Relaxed surfaces of BiZnAlSe4 (P4/nnc)

Miller indices refer to the conventional cell with roughly a = 7.3 Å, c = 12.8 Å. A slab's termination, or an adsorbate's site, needn't be the most stable one. Unless it was free, the lattice is the bulk crystal's, which may come from another functional.

A (100) slab (8 Al, 8 Bi, 32 Se and 8 Zn atoms), relaxed in r2SCAN+rVV10 with the first 20 atoms held:
56
Lattice="7.3852 0 0 0 12.7316 0 0 0 28.1668" pbc="T T F"
Al 5.539 0 12.237
Bi 1.846 0.326 12.237
Zn 5.539 3.183 12.237
Bi 1.846 6.039 12.237
Al 5.539 6.366 12.237
Zn 5.539 9.549 12.237
Se 6.853 1.538 13.533
Se 4.224 4.828 13.533
Se 6.834 7.904 13.552
Se 4.243 11.194 13.552
Se 3.142 1.538 14.615
Se 0.551 4.828 14.615
Se 3.161 7.904 14.634
Se 0.532 11.194 14.634
Al 1.846 0 15.93
Zn 1.846 3.183 15.93
Al 1.846 6.366 15.93
Bi 5.539 6.692 15.93
Zn 1.846 9.549 15.93
Bi 5.539 12.405 15.93
Se 3.342 1.528 7.114
Se 0.351 4.838 7.114
Se 3.277 7.796 7.164
Se 0.415 11.301 7.164
Zn 1.846 3.183 8.098
Al 1.976 0.032 8.29
Al 1.716 6.334 8.29
Zn 1.846 9.549 8.346
Bi 5.313 6.527 8.763
Bi 5.765 12.57 8.763
Se 0.469 7.923 9.619
Se 3.223 11.174 9.619
Se 0.635 1.525 9.72
Se 3.057 4.841 9.72
Se 4.223 1.538 10.954
Se 6.855 4.828 10.954
Se 4.178 7.899 10.986
Se 6.899 11.198 10.986
Se 0.486 1.533 17.181
Se 3.207 4.832 17.181
Se 0.53 7.904 17.213
Se 3.162 11.194 17.213
Se 4.328 7.891 18.447
Se 6.75 11.207 18.447
Se 4.162 1.558 18.548
Se 6.916 4.808 18.548
Bi 1.62 0.162 19.403
Bi 2.072 6.204 19.403
Zn 5.539 3.183 19.821
Al 5.669 6.397 19.876
Al 5.409 12.7 19.876
Zn 5.539 9.549 20.069
Se 6.97 1.43 21.003
Se 4.108 4.935 21.003
Se 7.034 7.893 21.053
Se 4.044 11.204 21.053

A (110) slab (8 Al, 8 Bi, 32 Se and 8 Zn atoms), relaxed in r2SCAN+rVV10 with the first 12 atoms held:
56
Lattice="10.4442 0 0 0 12.7316 0 0 0 24.9042" pbc="T T F"
Se 7.847 1.538 11.687
Se 2.598 4.828 11.687
Se 7.82 7.904 11.687
Se 2.625 11.194 11.687
Bi 0 0.326 12.452
Bi 0 6.039 12.452
Bi 5.222 6.692 12.452
Bi 5.222 12.405 12.452
Se 2.598 1.538 13.218
Se 7.847 4.828 13.218
Se 2.625 7.904 13.218
Se 7.82 11.194 13.218
Se 7.902 1.478 7.905
Se 2.693 4.852 7.923
Bi 5.23 6.319 7.858
Se 7.765 7.843 7.905
Se 2.529 11.217 7.923
Bi 10.437 12.685 7.858
Al 7.567 0.068 9.786
Se 1.02 1.523 9.797
Zn 8.128 3.055 9.757
Zn 3.011 3.295 9.786
Al 2.306 6.292 9.781
Al 8.099 6.434 9.786
Se 4.202 7.889 9.797
Zn 7.538 9.421 9.757
Zn 2.211 9.66 9.786
Al 2.917 12.657 9.781
Se 6.21 4.841 9.867
Se 9.814 4.785 9.902
Se 5.853 11.15 9.902
Se 9.457 11.207 9.867
Se 4.632 1.535 9.959
Se 0.59 7.901 9.959
Se 4.632 4.831 14.945
Se 0.59 11.197 14.945
Se 6.21 1.525 15.037
Se 9.814 1.581 15.002
Se 5.853 7.947 15.002
Se 9.457 7.89 15.037
Al 2.306 0.074 15.124
Zn 3.011 3.071 15.118
Zn 8.128 3.31 15.147
Se 1.02 4.843 15.107
Al 7.567 6.298 15.118
Al 2.917 6.44 15.124
Zn 2.211 9.437 15.118
Zn 7.538 9.676 15.147
Se 4.202 11.208 15.107
Al 8.099 12.664 15.118
Bi 5.23 0.047 17.046
Se 2.693 1.514 16.981
Se 7.902 4.888 16.999
Bi 10.437 6.413 17.046
Se 2.529 7.88 16.981
Se 7.765 11.254 16.999

A (111) slab (12 Al, 12 Bi, 48 Se and 12 Zn atoms), relaxed in r2SCAN+rVV10:
84
Lattice="10.4442 0 0 5.2221 13.761 0 0 0 28.9545" pbc="T T F"
Se 7.717 3.266 7.255
Al 13.001 11.95 7.513
Se 11.027 13.127 7.539
Bi 5.199 4.73 7.83
Se 13.543 9.737 7.83
Se 14.814 13.363 7.804
Zn 7.518 1.012 8.275
Se 2.633 6.027 8.407
Se 7.621 12.473 8.92
Se 4.263 2.5 8.984
Se 11.051 2.495 9.285
Al 7.995 3.889 9.509
Al 2.455 3.992 9.577
Bi 4.803 11.024 9.592
Bi 9.814 11.126 9.644
Se 7.737 9.115 9.686
Zn 2.169 0.817 9.844
Se 9.744 5.402 10.137
Se 6.162 5.353 10.274
Se 7.79 1.781 10.673
Zn 2.666 6.882 10.735
Zn 8.087 6.975 10.873
Se 12.918 11.905 10.898
Se 4.434 8.484 11.407
Se 11.197 8.259 11.513
Se 2.637 4.653 11.894
Bi 10.535 3.419 11.958
Al 7.724 9.759 12.015
Al 12.963 9.767 12.007
Bi 5.536 2.675 12.081
Se 2.835 1.105 12.197
Se 9.656 11.184 12.468
Se 6.009 11.278 12.732
Se 7.82 7.682 13.182
Zn 13.236 12.767 13.196
Zn 7.942 12.691 13.294
Se 7.772 4.021 13.374
Se 6.111 0.521 13.881
Se 9.786 0.49 13.891
Se 13.011 10.546 14.298
Bi 10.553 8.406 14.39
Al 7.99 1.888 14.502
Al 2.454 1.964 14.452
Bi 5.113 9.207 14.565
Se 13.1 7.067 14.657
Se 4.333 3.332 15.073
Se 11.103 3.362 15.064
Se 7.894 13.592 15.58
Zn 7.724 4.923 15.661
Zn 2.431 4.846 15.759
Se 7.847 9.931 15.772
Se 9.658 6.335 16.222
Se 6.011 6.429 16.487
Se 7.609 2.748 16.758
Bi 4.909 1.177 16.873
Al 13.147 7.846 16.948
Al 7.942 7.854 16.939
Bi 10.353 0.433 16.997
Se 13.03 12.96 17.061
Se 4.469 9.354 17.442
Se 11.232 9.13 17.547
Se 2.748 5.708 18.056
Zn 7.58 10.638 18.081
Zn 13 10.731 18.22
Se 2.654 2.072 18.281
Se 9.504 12.261 18.681
Se 5.923 12.211 18.817
Zn 8.275 3.035 19.11
Bi 5.853 6.487 19.31
Se 7.929 8.498 19.268
Bi 10.863 6.589 19.363
Al 13.212 13.622 19.377
Al 7.671 13.724 19.445
Se 9.838 1.357 19.67
Se 6.181 1.352 19.97
Se 8.046 5.141 20.035
Se 13.034 11.586 20.547
Zn 2.926 2.84 20.68
Se 12.568 7.876 21.124
Bi 10.467 12.883 21.124
Se 11.297 4.25 21.15
Se 4.639 4.486 21.415
Al 2.665 5.663 21.441
Se 2.727 0.586 21.699

A (210) slab (16 Al, 16 Bi, 64 Se and 16 Zn atoms), relaxed in r2SCAN+rVV10 with the first 56 atoms held:
112
Lattice="12.7316 0 0 0 16.5138 0 0 0 29.5298" pbc="T T F"
Se 4.828 4.025 11.717
Se 11.194 4.033 11.691
Se 4.828 11.305 12.184
Se 11.194 11.33 12.193
Al 0 5.78 12.288
Zn 3.183 5.78 12.288
Al 6.366 5.78 12.288
Zn 9.549 5.78 12.288
Bi 6.692 14.037 12.288
Bi 12.405 14.037 12.288
Se 11.194 0.229 12.383
Se 4.828 0.255 12.392
Se 4.828 7.535 12.859
Se 11.194 7.526 12.884
Se 1.538 8.987 13.343
Se 7.904 8.979 13.368
Se 1.538 16.285 13.844
Se 7.904 16.259 13.836
Bi 0.326 2.477 13.939
Bi 6.039 2.477 13.939
Al 0 10.734 13.939
Zn 3.183 10.734 13.939
Al 6.366 10.734 13.939
Zn 9.549 10.734 13.939
Se 1.538 5.183 14.034
Se 7.904 5.209 14.043
Se 1.538 12.48 14.536
Se 7.904 12.489 14.51
Se 4.828 13.933 15.02
Se 11.194 13.942 14.994
Se 4.828 4.699 15.487
Se 11.194 4.725 15.495
Bi 6.692 7.431 15.591
Bi 12.405 7.431 15.591
Al 0 15.688 15.591
Zn 3.183 15.688 15.591
Al 6.366 15.688 15.591
Zn 9.549 15.688 15.591
Se 11.194 10.138 15.686
Se 4.828 10.163 15.694
Se 4.828 0.929 16.161
Se 11.194 0.921 16.187
Se 1.538 2.382 16.646
Se 7.904 2.373 16.671
Se 1.538 9.679 17.147
Se 7.904 9.653 17.138
Al 0 4.128 17.242
Zn 3.183 4.128 17.242
Al 6.366 4.128 17.242
Zn 9.549 4.128 17.242
Bi 0.326 12.385 17.242
Bi 6.039 12.385 17.242
Se 1.538 15.092 17.337
Se 7.904 15.117 17.346
Se 1.538 5.875 17.838
Se 7.904 5.884 17.813
Se 8.154 12.679 6.978
Se 1.415 12.811 7.118
Bi 12.607 15.259 7.997
Se 11.371 10.037 8.359
Se 4.973 10.608 8.392
Zn 9.522 11.571 8.536
Al 6.595 12.355 8.642
Zn 3.123 12.129 8.712
Se 11.212 1.156 8.781
Al 0.028 11.892 8.805
Se 4.826 16.349 8.814
Se 4.81 14.01 9.523
Se 11.157 13.621 9.563
Se 8.093 15.245 10.236
Se 1.394 15.491 10.223
Se 1.475 6.501 10.509
Al 6.475 0.494 10.578
Zn 9.52 0.772 10.616
Al 12.665 0.966 10.628
Se 7.844 6.54 10.568
Se 1.598 11.512 10.589
Se 7.929 11.596 10.565
Zn 3.201 0.726 10.657
Bi 0.168 9.019 10.849
Bi 6.296 9.198 10.797
Se 7.769 2.401 10.924
Se 1.626 2.52 11.189
Se 11.13 7.285 18.325
Se 4.696 7.383 18.325
Bi 6.61 0.676 18.636
Bi 12.537 0.931 18.627
Zn 9.405 8.851 18.922
Al 6.355 9.043 18.861
Al 12.691 8.956 18.878
Se 11.247 3.408 19.033
Se 4.817 14.799 18.974
Se 11.133 14.937 19.045
Se 4.836 3.501 19.056
Zn 2.943 8.959 19.064
Se 11.136 10.833 19.343
Se 4.749 10.828 19.452
Se 1.512 12.69 20.093
Se 7.911 12.653 20.132
Bi 5.49 5.81 20.392
Se 7.7 8.64 20.774
Se 1.313 8.665 20.825
Al 6.368 14.428 20.777
Al 0.004 14.534 20.796
Zn 3.235 14.592 20.912
Zn 9.593 14.562 20.921
Se 7.827 16.258 21.193
Se 1.534 16.245 21.263
Bi 12.6 11.151 21.57
Bi 6.311 11.142 21.661
Se 4.915 13.636 22.481
Se 11.273 13.663 22.481
